Relaxed structures from a DFT study of interstitial Cl in a stack of amorphous HfO2 between TiN(001) electrodes with 5.2 more O per nm²

They can include metastable forms and reference structures, such as a clean host or a free molecule. Learned potentials proposed many of the starting structures, and made any amorphous part.

A periodic cell (ClHf53N65O118Ti65), relaxed in r2SCAN:
302
Lattice="10.79 0 0 0 10.79 0 0.7237 -0.3621 28.615" pbc="T T T"
Ti 10.127 3.145 0.037
Ti 2.521 8.194 0.038
N 2.151 10.237 0.004
Ti 4.39 10.683 0.004
N 3.936 1.928 0.085
N 5.576 4.397 0.131
N 9.709 5.218 0.053
N 3.035 6.092 0.063
N 7.245 6.894 0.1
N 0.559 7.731 0.139
N 4.808 8.589 0.136
N 8.902 9.391 0.086
N 6.389 0.279 0.174
N 10.507 1.104 0.201
N 8.021 2.735 0.204
N 1.396 3.559 0.17
N 1.827 1.501 2.147
N 3.493 3.997 2.138
N 2.648 8.16 2.135
N 4.315 10.639 2.145
Ti 6.432 0.29 2.203
N 8.469 0.668 2.191
Ti 10.502 1.046 2.211
Ti 3.951 1.93 2.189
N 5.984 2.331 2.198
Ti 8.02 2.729 2.204
N 10.122 3.16 2.178
Ti 1.426 3.557 2.221
Ti 5.579 4.384 2.198
N 7.648 4.821 2.165
Ti 9.709 5.252 2.225
N 0.992 5.652 2.164
Ti 3.058 6.068 2.192
N 5.156 6.489 2.153
Ti 7.259 6.899 2.209
N 9.297 7.312 2.157
Ti 0.534 7.759 2.195
Ti 4.769 8.575 2.177
N 6.83 8.982 2.16
Ti 8.915 9.397 2.194
N 0.158 9.809 2.215
Ti 2.18 10.235 2.182
N 6.401 0.26 4.325
Ti 8.473 0.677 4.34
N 10.547 1.086 4.332
Ti 1.829 1.498 4.267
N 3.911 1.918 4.287
Ti 5.994 2.321 4.325
N 8.06 2.742 4.326
Ti 10.134 3.152 4.293
N 1.42 3.576 4.328
Ti 3.497 3.986 4.273
N 5.571 4.402 4.298
Ti 7.651 4.808 4.303
N 9.721 5.237 4.308
Ti 1 5.649 4.293
N 3.078 6.066 4.283
Ti 5.15 6.486 4.295
N 7.235 6.899 4.287
Ti 9.31 7.321 4.323
N 0.587 7.731 4.31
Ti 2.665 8.154 4.287
N 4.738 8.565 4.29
Ti 6.815 8.987 4.306
N 8.891 9.394 4.31
Ti 0.169 9.816 4.349
N 2.246 10.225 4.297
Ti 4.315 10.642 4.26
Ti 6.371 0.27 6.449
N 1.841 1.507 6.402
Ti 3.892 1.919 6.421
N 6.002 2.327 6.437
Ti 8.093 2.724 6.441
Ti 1.431 3.533 6.436
N 3.5 3.986 6.42
Ti 5.587 4.367 6.388
N 7.658 4.811 6.438
Ti 9.742 5.213 6.409
N 1.008 5.639 6.45
Ti 3.064 6.023 6.379
N 5.159 6.472 6.414
Ti 7.253 6.892 6.374
Ti 0.595 7.736 6.421
N 2.668 8.147 6.441
Ti 4.739 8.592 6.396
N 6.811 8.98 6.449
Ti 8.875 9.425 6.424
Ti 2.279 10.273 6.427
N 4.326 10.642 6.432
N 8.479 0.675 6.471
Ti 10.581 1.109 6.458
N 10.151 3.157 6.453
N 9.317 7.322 6.464
N 0.189 9.814 6.482
N 3.948 1.985 8.369
N 3.068 6.019 8.415
N 7.252 6.866 8.398
N 6.361 0.253 8.541
N 10.568 1.085 8.52
N 8.075 2.74 8.484
N 5.615 4.386 8.475
N 9.707 5.254 8.467
Ti 5.182 6.44 8.535
N 0.609 7.74 8.501
N 4.722 8.533 8.46
N 8.896 9.411 8.5
N 2.294 10.26 8.491
N 1.456 3.537 8.579
Ti 2.732 8.094 8.608
Ti 7.683 4.85 8.695
Ti 1.013 5.623 8.734
Ti 9.288 7.349 8.652
Ti 6.767 8.963 8.683
Ti 10.989 9.838 8.664
Ti 6.028 2.327 8.752
Ti 3.498 3.972 8.813
Ti 8.512 0.669 8.859
Ti 10.118 3.158 8.895
Ti 4.206 0.005 8.995
Ti 1.839 1.511 9.207
O 3.383 1.043 10.41
O 5.088 6.182 10.359
O 6.851 8.526 10.415
O 5.864 2.423 10.506
O 0.724 5.768 10.508
O 2.68 7.836 10.46
O 0.358 9.717 10.522
O 8.665 0.801 10.614
O 9.925 3.474 10.58
O 3.722 3.837 10.617
O 7.642 4.929 10.567
O 9.454 7.412 10.565
O 1.149 1.521 10.905
Cl 4.666 9.874 11.198
Hf 5.768 4.349 11.339
Hf 0.767 7.79 11.305
Hf 9.616 5.298 11.584
Hf 4.314 7.442 11.745
Hf 8.079 8.559 11.941
Hf 3.434 2.156 12.143
Hf 0.68 0.076 12.261
Hf 8.252 1.438 12.5
O 7.296 10.447 12.459
O 7.095 3.043 12.611
O 5.59 6.031 12.689
O 10.867 6.599 12.747
O 1.731 9.069 12.692
O 9.877 9.107 12.73
O 8.325 6.579 12.783
O 2.863 6.637 12.855
O 2.154 3.516 13.054
O 4.65 3.681 13.053
O 10.186 1.4 13.153
O 9.861 4.193 13.176
O 2.252 0.896 13.263
O 4.644 8.477 13.473
O 4.751 1.194 13.622
O 7.18 8.368 13.806
Hf 0.437 3.208 14.149
Hf 3.173 5.097 14.058
Hf 6.027 10.067 14.081
Hf 9.702 7.507 14.179
Hf 6.612 6.371 14.398
Hf 2.747 8.561 14.395
O 7.34 1.166 14.499
Hf 6.097 2.883 14.485
O 7.306 4.52 14.763
O 1.408 4.884 15.078
O 0.737 7.792 15.055
Hf 3.188 0.959 15.246
O 4.853 5.198 15.237
O 4.286 9.958 15.285
O 1.79 10.1 15.343
O 3.069 6.861 15.514
O 1.572 2.128 15.642
O 8.535 6.493 15.556
O 9.203 8.918 15.563
O 9.98 3.303 15.849
O 10 0.663 15.929
O 4.607 2.436 15.934
O 6.747 9.95 16.032
O 6.128 7.309 16.191
Hf 8.576 4.556 16.437
Hf 10.917 9.566 16.389
O 7.229 2.747 16.491
Hf 8.096 0.777 16.556
Hf 1.253 6.421 16.617
Hf 4.495 6.362 17.072
Hf 7.811 8.236 17.07
Hf 11.045 2.035 17.198
O 3.448 0.452 17.27
O 10.379 5.473 17.257
Hf 4.977 9.831 17.34
O 0.49 7.997 17.606
O 3.908 8.235 17.577
Hf 5.54 2.723 17.744
O 8.892 9.906 17.808
O 0.691 0.108 17.92
O 5.643 4.728 17.91
O 2.662 5.771 17.931
O 6.37 0.788 17.956
O 9.224 1.714 18.159
O 8.097 6.69 18.294
O 8.255 4.322 18.408
O 6.407 8.855 18.508
O 1.682 2.282 18.625
Hf 2.59 0.472 19.115
Hf 9.859 5.965 19.158
O 4.425 1.99 19.304
O 10.561 3.95 19.439
O 4.854 6.509 19.371
O 4.468 10.207 19.476
Hf 10.014 10.479 19.452
Hf 6.779 5.474 19.63
O 6.685 2.818 19.753
Hf 8.77 2.856 19.892
O 9.637 8.317 19.89
Hf 6.216 0.628 20.049
Hf 2.88 6.083 20.045
O 0.879 6.509 20.034
O 1.292 9.908 20.005
O 2.911 4.088 20.3
Hf 5.202 8.354 20.298
O 8.248 0.657 20.366
O 10.526 1.509 20.474
Hf 1.16 3.008 20.554
O 7.089 7.287 20.612
O 8.608 5.083 20.668
O 3.009 7.992 20.797
O 2.569 1.45 20.938
Hf 4.469 3.006 21.101
Hf 0.756 8.312 21.087
O 5.611 4.691 21.337
O 6.377 9.732 21.321
O 10.125 9.883 21.55
Hf 8.454 8.457 21.651
O 5.452 1.354 21.818
O 8.874 2.88 21.992
O 0.604 4.278 22.081
O 2.954 5.914 22.182
O 9.84 7.116 22.151
O 5.173 7.425 22.18
Hf 9.555 0.956 22.367
O 3.772 9.982 22.383
Hf 9.414 5.005 22.673
Hf 2.707 0.822 22.902
O 3.335 2.894 22.855
O 0.68 1.392 23.011
O 1.361 8.35 23.027
O 8.195 10.254 22.957
Hf 3.423 7.865 23.079
Hf 5.83 5.627 23.182
O 7.7 5.976 23.229
Hf 5.702 -0.268 23.253
Hf 1.979 4.779 23.533
O 6.323 3.718 24.154
O 10.907 5.74 24.2
O 4.195 0.973 24.386
O 6.832 1.039 24.361
O 9.259 3.907 24.418
O 3.901 4.627 24.437
O 6.649 9.11 24.427
O 9.415 1.206 24.516
O 1.816 -0.076 24.566
O 2.408 6.685 24.649
O 4.97 6.824 24.596
O 9.688 8.85 24.624
O 4.149 9.131 24.621
O 1.206 3.338 24.843
Hf 11.235 7.725 24.817
Hf 4.72 2.838 24.991
Hf 8.317 10.174 25.097
Hf 11.369 1.431 25.222
Hf 7.838 2.617 25.17
Hf 10.48 4.597 25.956
Hf 5.64 8.267 25.963
Hf 3.036 10.002 26.048
Hf 3.696 5.826 26.102
O 1.285 8.885 26.367
O 6.156 2.503 26.457
O 10.195 6.676 26.557
O 10.255 -0.138 26.701
O 8.07 1.048 26.721
O 2.299 1.07 26.719
O 4.027 3.789 26.727
O 8.47 4.183 26.717
O 1.704 5.258 26.733
O 7.558 8.833 26.716
O 10.667 2.678 26.802
O 5.733 6.259 26.785
O 3.633 7.863 26.787
O 5.019 10.16 26.769
Ti 11.401 9.588 28.021
Ti 6.731 1.93 28.125
Ti 9.153 0.433 28.192
Ti 10.044 6.893 28.369
Ti 8.322 4.426 28.503
Ti 7.59 8.629 28.539
Ti 2.504 1.165 28.564
Ti 4.223 3.591 28.559
Ti 1.713 5.252 28.566
Ti 5.932 6.133 28.581

A periodic cell (ClHf53N65O118Ti65), relaxed in r2SCAN:
302
Lattice="10.79 0 0 0 10.79 0 0.7237 -0.3621 28.615" pbc="T T T"
Ti 10.092 3.158 0.027
N 9.674 5.232 0.042
Ti 2.49 8.206 0.031
N 2.117 10.25 0
Ti 4.354 10.7 -0.001
N 3.899 1.941 0.083
N 5.54 4.411 0.125
N 3.002 6.106 0.058
N 7.21 6.907 0.096
N 0.522 7.746 0.131
N 4.773 8.602 0.135
N 8.867 9.404 0.085
N 6.351 0.294 0.168
N 10.472 1.119 0.195
N 7.985 2.752 0.193
N 1.36 3.571 0.164
N 3.451 4.015 2.135
N 2.606 8.179 2.129
N 4.272 10.658 2.143
Ti 6.391 0.312 2.196
N 8.426 0.688 2.18
Ti 10.459 1.065 2.208
N 1.784 1.518 2.15
Ti 3.905 1.945 2.189
N 5.941 2.35 2.187
Ti 7.975 2.749 2.189
N 10.078 3.179 2.169
Ti 1.385 3.578 2.217
Ti 5.537 4.399 2.19
N 7.605 4.838 2.158
Ti 9.667 5.27 2.214
N 0.95 5.67 2.154
Ti 3.014 6.088 2.185
N 5.114 6.508 2.151
Ti 7.219 6.915 2.202
N 9.254 7.331 2.151
Ti 0.491 7.777 2.187
Ti 4.724 8.597 2.173
N 6.788 9 2.157
Ti 8.873 9.414 2.185
N 0.116 9.828 2.21
Ti 2.138 10.25 2.18
N 6.352 0.284 4.319
Ti 8.421 0.698 4.328
N 10.495 1.109 4.322
Ti 1.779 1.52 4.279
N 3.863 1.94 4.287
Ti 5.946 2.349 4.304
N 8.007 2.764 4.32
Ti 10.077 3.172 4.284
N 1.37 3.6 4.312
Ti 3.454 4.009 4.266
N 5.523 4.421 4.297
Ti 7.599 4.83 4.293
N 9.669 5.26 4.295
Ti 0.949 5.671 4.28
N 3.028 6.09 4.273
Ti 5.107 6.507 4.295
N 7.186 6.921 4.279
Ti 9.253 7.343 4.316
N 0.537 7.755 4.299
Ti 2.62 8.178 4.277
N 4.69 8.588 4.285
Ti 6.763 9.008 4.295
N 8.84 9.417 4.304
Ti 0.118 9.841 4.344
N 2.198 10.247 4.29
Ti 4.274 10.665 4.258
Ti 10.503 1.138 6.425
N 1.775 1.537 6.431
Ti 3.854 1.946 6.411
N 5.933 2.348 6.437
N 10.09 3.184 6.428
Ti 1.373 3.592 6.398
N 3.444 4.017 6.415
Ti 5.531 4.368 6.403
N 7.598 4.836 6.433
Ti 9.683 5.233 6.396
N 0.949 5.674 6.434
Ti 3.004 6.06 6.368
N 5.106 6.498 6.403
Ti 7.199 6.919 6.366
Ti 0.534 7.76 6.408
N 2.614 8.175 6.436
Ti 4.69 8.631 6.387
N 6.756 9.004 6.439
Ti 8.812 9.443 6.417
Ti 2.225 10.281 6.419
N 4.278 10.671 6.443
Ti 6.329 0.31 6.458
N 8.423 0.7 6.461
Ti 8.008 2.747 6.471
N 9.257 7.348 6.451
N 10.92 9.841 6.475
N 3.762 2.005 8.364
N 9.646 5.271 8.435
N 3.014 6.044 8.394
N 7.187 6.906 8.399
N 6.346 0.266 8.507
N 10.528 1.126 8.512
N 8.039 2.772 8.46
N 1.39 3.61 8.531
N 5.553 4.409 8.471
Ti 5.114 6.475 8.474
N 0.534 7.777 8.489
N 4.662 8.573 8.454
N 8.824 9.423 8.503
N 2.244 10.28 8.47
Ti 9.222 7.385 8.627
Ti 2.659 8.146 8.606
Ti 10.951 9.868 8.646
Ti 7.645 4.868 8.695
Ti 0.95 5.655 8.714
Ti 6.703 8.945 8.739
Ti 8.454 0.687 8.837
Ti 1.779 1.564 8.83
Ti 3.431 4.011 8.791
Ti 4.288 0.018 8.933
Ti 10.073 3.186 8.858
Ti 5.882 2.316 9.048
O 4.75 1.274 10.337
O 4.996 6.29 10.338
O 2.515 7.756 10.435
O 0.623 5.793 10.483
O 9.34 7.419 10.544
O 6.536 8.569 10.491
O 0.332 9.808 10.516
O 8.618 0.76 10.578
O 6.416 2.878 10.604
O 9.965 3.444 10.556
O 3.844 3.828 10.593
O 7.672 5.117 10.56
O 1.967 1.458 10.698
Cl 3.929 9.951 11.125
Hf 5.753 4.628 11.283
Hf 0.602 7.838 11.291
Hf 9.626 5.233 11.617
Hf 4.201 7.543 11.697
Hf 7.92 8.374 11.938
Hf 1.101 0.171 12.084
Hf 3.801 2.105 12.057
O 7.22 10.28 12.417
Hf 8.505 1.075 12.576
O 5.504 6.146 12.741
O 10.844 6.599 12.735
O 9.688 8.968 12.688
O 1.622 9.071 12.703
O 7.566 2.709 12.79
O 8.296 6.441 12.835
O 2.871 6.7 12.911
O 10.53 1.309 12.989
O 4.97 3.626 12.989
O 2.43 3.478 13.057
O 2.57 0.898 13.231
O 10.07 4.157 13.173
O 4.606 8.659 13.332
O 5.011 1.111 13.628
O 7.168 8.251 13.882
Hf 3.327 5.109 14.017
Hf 0.671 3.216 14.128
Hf 6.101 9.998 14.14
Hf 9.677 7.493 14.172
Hf 6.382 2.666 14.425
Hf 2.769 8.563 14.379
Hf 6.621 6.284 14.477
O 7.532 0.865 14.563
O 7.349 4.45 14.766
O 1.585 4.878 15.044
O 0.751 7.774 15.036
Hf 3.346 0.942 15.257
O 4.887 5.243 15.279
O 4.362 9.891 15.344
O 1.867 10.101 15.332
O 1.713 2.086 15.624
O 8.555 6.444 15.593
O 3.142 6.957 15.57
O 9.239 8.898 15.583
O 10.148 3.277 15.808
O 10.1 0.624 15.909
O 4.77 2.383 15.901
O 6.799 9.849 16.127
O 6.176 7.267 16.258
O 7.381 2.635 16.435
Hf 8.69 4.477 16.393
Hf 10.996 9.533 16.368
Hf 8.2 0.65 16.595
Hf 1.324 6.422 16.596
Hf 4.54 6.35 17.133
Hf 7.869 8.184 17.102
Hf 11.146 1.983 17.158
O 10.449 5.462 17.226
O 3.538 0.446 17.281
Hf 5.052 9.802 17.39
O 0.59 7.982 17.604
Hf 5.658 2.696 17.717
O 4.001 8.21 17.742
O 8.988 9.856 17.825
O 0.79 0.064 17.906
O 5.723 4.699 17.899
O 2.7 5.751 17.94
O 6.456 0.758 17.974
O 9.344 1.661 18.163
O 8.339 4.276 18.356
O 8.155 6.66 18.351
O 1.736 2.26 18.628
O 6.492 8.836 18.568
Hf 2.66 0.463 19.115
Hf 9.929 5.923 19.139
O 4.504 2.007 19.279
O 10.631 3.941 19.437
O 4.911 6.443 19.404
O 4.536 10.218 19.505
Hf 10.1 10.475 19.456
Hf 6.845 5.439 19.631
O 6.774 2.81 19.737
Hf 8.846 2.832 19.874
O 9.701 8.324 19.894
O 0.917 6.497 20.046
O 1.355 9.912 20.025
Hf 6.284 0.614 20.057
Hf 2.916 6.072 20.055
O 2.955 4.079 20.312
Hf 5.25 8.326 20.282
O 8.315 0.634 20.368
O 10.586 1.501 20.488
Hf 1.214 2.995 20.562
O 8.667 5.051 20.647
O 7.133 7.253 20.638
O 3.048 7.981 20.801
O 2.643 1.45 20.938
Hf 4.512 2.988 21.096
Hf 0.797 8.306 21.087
O 5.66 4.657 21.349
O 6.417 9.71 21.325
Hf 8.494 8.458 21.631
O 10.182 9.882 21.563
O 5.516 1.351 21.815
O 8.912 2.867 21.979
O 0.635 4.27 22.08
O 2.982 5.906 22.188
O 9.859 7.107 22.158
O 5.202 7.411 22.179
Hf 9.587 0.945 22.367
O 3.807 9.978 22.386
Hf 9.435 4.988 22.664
Hf 2.735 0.812 22.906
O 3.386 2.875 22.873
O 0.714 1.413 23.009
O 1.388 8.346 23.028
O 8.221 10.248 22.953
Hf 3.453 7.858 23.078
Hf 5.734 -0.273 23.236
Hf 5.85 5.621 23.175
O 7.723 5.937 23.235
Hf 1.988 4.786 23.536
O 6.322 3.704 24.157
O 10.911 5.734 24.198
O 4.213 0.959 24.389
O 6.857 1.026 24.36
O 9.273 3.888 24.414
O 3.903 4.634 24.438
O 6.653 9.109 24.427
O 9.433 1.2 24.513
O 1.817 -0.075 24.561
O 2.411 6.681 24.647
O 4.973 6.823 24.592
O 9.691 8.846 24.621
O 4.136 9.121 24.63
Hf 11.238 7.726 24.799
O 1.226 3.346 24.852
Hf 4.704 2.841 24.975
Hf 8.325 10.175 25.096
Hf 11.38 1.448 25.209
Hf 7.837 2.613 25.167
Hf 10.467 4.605 25.951
Hf 5.629 8.274 25.956
Hf 3.021 9.999 26.045
Hf 3.687 5.83 26.101
O 1.268 8.887 26.361
O 6.14 2.496 26.452
O 10.17 6.684 26.548
O 10.232 -0.15 26.704
O 2.279 1.077 26.714
O 8.063 1.052 26.717
O 4.009 3.79 26.724
O 8.445 4.2 26.704
O 1.684 5.271 26.73
O 7.541 8.843 26.72
O 10.644 2.685 26.792
O 5.715 6.268 26.787
O 3.615 7.868 26.787
O 4.999 10.167 26.77
Ti 11.372 9.593 28.012
Ti 6.701 1.941 28.119
Ti 9.127 0.439 28.19
Ti 10.008 6.908 28.353
Ti 8.287 4.442 28.487
Ti 7.554 8.644 28.54
Ti 2.465 1.178 28.553
Ti 4.188 3.602 28.552
Ti 1.678 5.27 28.56
Ti 5.897 6.146 28.581

A periodic cell (ClHf53N65O118Ti65), relaxed in r2SCAN:
302
Lattice="10.79 0 0 0 10.79 0 0.7237 -0.3621 28.615" pbc="T T T"
Ti 10.104 3.125 0.035
Ti 2.492 8.173 0.041
N 2.125 10.216 0.011
Ti 4.368 10.666 0.012
N 3.913 1.908 0.098
N 5.554 4.379 0.139
N 9.69 5.199 0.058
N 3.015 6.07 0.073
N 7.223 6.873 0.102
N 0.538 7.711 0.138
N 4.79 8.571 0.145
N 8.879 9.371 0.091
N 6.366 0.261 0.178
N 10.482 1.083 0.208
N 7.999 2.716 0.203
N 1.375 3.535 0.177
N 2.623 8.139 2.139
Ti 6.407 0.27 2.211
N 8.442 0.647 2.205
Ti 10.473 1.024 2.225
N 1.8 1.479 2.168
Ti 3.922 1.907 2.202
N 5.956 2.31 2.202
Ti 7.991 2.711 2.209
N 10.095 3.139 2.184
Ti 1.404 3.534 2.232
N 3.468 3.972 2.151
Ti 5.549 4.358 2.202
N 7.621 4.799 2.17
Ti 9.687 5.232 2.227
N 0.968 5.629 2.167
Ti 3.033 6.044 2.199
N 5.13 6.467 2.161
Ti 7.236 6.877 2.214
N 9.27 7.292 2.156
Ti 0.504 7.738 2.202
Ti 4.744 8.556 2.18
N 6.805 8.961 2.169
Ti 8.888 9.375 2.196
N 0.13 9.788 2.226
Ti 2.153 10.215 2.195
N 4.288 10.619 2.153
N 6.371 0.238 4.335
N 10.514 1.062 4.348
Ti 1.797 1.476 4.304
N 3.881 1.892 4.323
Ti 5.963 2.295 4.324
N 8.025 2.718 4.325
Ti 10.097 3.126 4.302
N 1.391 3.553 4.329
Ti 3.476 3.955 4.288
N 5.541 4.372 4.319
Ti 7.614 4.789 4.308
N 9.688 5.217 4.31
Ti 0.971 5.622 4.297
N 3.051 6.038 4.286
Ti 5.126 6.454 4.307
N 7.203 6.875 4.296
Ti 9.271 7.3 4.315
N 0.556 7.709 4.305
Ti 2.647 8.131 4.296
N 4.711 8.541 4.288
Ti 6.781 8.963 4.311
N 8.859 9.371 4.323
N 2.215 10.201 4.299
Ti 4.288 10.622 4.272
Ti 8.444 0.651 4.351
Ti 0.134 9.796 4.351
Ti 8.031 2.723 6.442
N 10.114 3.142 6.439
Ti 1.399 3.532 6.425
N 3.472 3.948 6.443
Ti 5.545 4.299 6.438
N 7.614 4.799 6.441
Ti 9.706 5.207 6.413
N 0.976 5.622 6.443
Ti 3.039 5.994 6.376
N 5.129 6.438 6.423
Ti 7.218 6.867 6.382
Ti 0.543 7.716 6.408
N 2.643 8.117 6.435
Ti 4.729 8.577 6.384
Ti 2.24 10.235 6.416
N 4.293 10.613 6.409
Ti 6.337 0.262 6.478
N 8.441 0.653 6.533
Ti 10.52 1.076 6.466
N 1.802 1.485 6.475
Ti 3.887 1.887 6.5
N 5.956 2.289 6.455
N 9.273 7.294 6.451
N 6.773 8.954 6.465
Ti 8.83 9.372 6.463
N 10.94 9.787 6.501
N 8.067 2.803 8.409
N 3.044 6.001 8.421
N 7.194 6.868 8.437
N 4.711 8.524 8.445
N 6.324 0.201 8.529
N 10.533 1.089 8.544
N 3.831 1.888 8.512
N 1.405 3.556 8.536
N 5.6 4.282 8.537
N 9.675 5.246 8.472
Ti 5.136 6.402 8.53
N 0.585 7.711 8.455
Ti 2.725 8.088 8.546
N 8.806 9.331 8.478
N 2.243 10.21 8.459
Ti 7.626 4.805 8.693
Ti 0.992 5.634 8.695
Ti 9.217 7.328 8.718
Ti 8.455 0.681 8.803
Ti 1.755 1.514 8.839
Ti 6.676 8.889 8.753
Ti 0.273 9.724 8.752
Ti 10.101 3.19 8.875
Ti 3.456 3.948 8.864
Ti 4.217 -0.108 9.006
Ti 6.162 2.171 9.158
O 7.632 1.528 10.345
O 5.121 6.141 10.348
O 3.012 7.929 10.445
O 0.742 5.803 10.488
O 0.805 9.407 10.539
O 9.951 3.43 10.586
O 3.568 3.95 10.639
O 7.62 4.877 10.579
O 9.203 7.356 10.553
O 6.399 8.56 10.633
O 4.11 0.161 10.691
O 1.783 1.429 10.721
O 5.407 2.46 10.8
Cl 9.383 10.569 10.845
Hf 5.743 4.432 11.398
Hf 1.272 7.628 11.525
Hf 9.625 5.311 11.567
Hf 4.655 7.691 11.618
Hf 3.598 2.11 11.988
Hf 8.023 8.524 11.995
Hf 0.906 0.144 12.115
Hf 8.251 1.488 12.401
O 7.233 10.506 12.413
O 7.114 3.088 12.591
O 10.898 6.553 12.735
O 5.463 6.129 12.757
O 2.901 6.856 12.769
O 1.621 9.163 12.842
O 8.299 6.549 12.853
O 10.346 1.469 12.971
O 2.252 3.526 12.985
O 9.67 8.98 12.979
O 4.461 9.067 13.044
O 4.68 3.711 13.075
O 2.389 0.91 13.211
O 9.907 4.21 13.157
O 4.841 1.212 13.634
O 6.877 8.339 13.706
Hf 3.263 5.185 13.936
Hf 0.54 3.209 14.05
Hf 6.042 10.202 14.038
Hf 9.779 7.423 14.206
O 7.44 1.212 14.439
Hf 2.851 8.656 14.376
Hf 6.145 2.89 14.476
Hf 6.641 6.35 14.453
O 7.359 4.496 14.742
O 1.529 4.939 14.991
O 0.823 7.813 15.047
Hf 3.259 0.984 15.236
O 4.893 5.204 15.228
O 4.362 9.911 15.305
O 1.872 10.136 15.371
O 3.192 6.943 15.461
O 1.653 2.148 15.581
O 8.509 6.472 15.587
O 9.249 8.83 15.612
O 10.08 3.292 15.791
O 10.06 0.636 15.883
O 4.68 2.435 15.938
O 6.819 9.988 16.009
O 6.159 7.344 16.203
Hf 8.657 4.518 16.388
Hf 10.976 9.543 16.366
Hf 8.16 0.777 16.532
O 7.3 2.741 16.479
Hf 1.344 6.434 16.563
Hf 11.116 2.012 17.131
Hf 4.547 6.378 17.081
Hf 7.859 8.246 17.079
O 10.451 5.495 17.183
O 3.52 0.467 17.255
Hf 5.046 9.84 17.337
O 0.57 7.982 17.598
O 3.974 8.245 17.634
Hf 5.615 2.744 17.742
O 8.945 9.928 17.801
O 0.752 0.095 17.894
O 6.427 0.801 17.945
O 5.72 4.754 17.89
O 2.723 5.78 17.906
O 9.306 1.729 18.126
O 8.156 6.726 18.325
O 8.343 4.351 18.366
O 6.466 8.887 18.525
O 1.726 2.28 18.591
Hf 2.642 0.476 19.093
Hf 9.934 5.973 19.097
O 4.487 2.016 19.294
O 10.63 3.978 19.41
O 4.909 6.507 19.378
Hf 10.07 10.5 19.436
O 4.516 10.232 19.475
Hf 6.851 5.494 19.616
O 6.766 2.845 19.707
Hf 8.839 2.877 19.859
O 9.696 8.345 19.883
Hf 6.271 0.643 20.026
Hf 2.925 6.1 20.034
O 0.926 6.522 20.032
O 1.34 9.925 20.002
O 8.303 0.675 20.349
O 2.958 4.104 20.269
Hf 5.241 8.368 20.287
O 10.574 1.531 20.464
Hf 1.214 3.02 20.52
O 8.676 5.1 20.638
O 7.131 7.301 20.618
O 3.05 8.002 20.796
O 2.616 1.454 20.919
Hf 4.501 3.021 21.095
Hf 0.796 8.327 21.075
O 5.662 4.688 21.333
O 6.419 9.75 21.302
O 10.168 9.908 21.549
Hf 8.501 8.475 21.632
O 5.519 1.386 21.797
O 8.914 2.9 21.966
O 0.641 4.274 22.06
O 2.995 5.911 22.173
O 9.879 7.139 22.159
O 5.211 7.435 22.177
Hf 9.582 0.971 22.356
O 3.825 9.99 22.382
Hf 9.447 5 22.652
O 3.342 2.906 22.829
Hf 2.733 0.822 22.89
O 0.705 1.395 23.01
O 1.396 8.36 23.023
O 8.211 10.266 22.951
Hf 3.458 7.861 23.077
Hf 5.753 -0.235 23.214
Hf 5.868 5.632 23.169
O 7.737 5.967 23.215
Hf 2.009 4.769 23.515
O 6.348 3.73 24.167
O 10.921 5.728 24.187
O 4.233 0.989 24.346
O 6.86 1.061 24.352
O 9.276 3.899 24.408
O 3.917 4.615 24.442
O 6.634 9.142 24.435
O 9.435 1.204 24.515
O 1.843 -0.066 24.564
O 2.417 6.664 24.64
O 4.982 6.818 24.588
O 9.683 8.839 24.619
O 4.111 9.107 24.642
O 1.224 3.339 24.842
Hf 11.236 7.716 24.778
Hf 4.748 2.836 24.992
Hf 8.326 10.176 25.096
Hf 11.387 1.438 25.208
Hf 7.86 2.622 25.178
Hf 10.487 4.593 25.946
Hf 5.626 8.265 25.954
Hf 3.689 5.81 26.1
Hf 3.012 9.97 26.062
O 1.265 8.863 26.355
O 6.163 2.496 26.465
O 10.186 6.659 26.554
O 10.236 -0.169 26.706
O 8.064 1.026 26.72
O 2.283 1.053 26.729
O 4.02 3.769 26.732
O 8.469 4.178 26.715
O 1.699 5.244 26.738
O 7.544 8.818 26.718
O 10.66 2.668 26.797
O 5.717 6.248 26.789
O 3.619 7.84 26.799
O 4.994 10.146 26.778
Ti 11.371 9.569 28.013
Ti 6.717 1.911 28.132
Ti 9.131 0.411 28.195
Ti 10.026 6.872 28.363
Ti 8.304 4.411 28.501
Ti 7.567 8.61 28.537
Ti 2.476 1.144 28.565
Ti 4.2 3.57 28.561
Ti 1.695 5.232 28.57
Ti 5.911 6.113 28.583
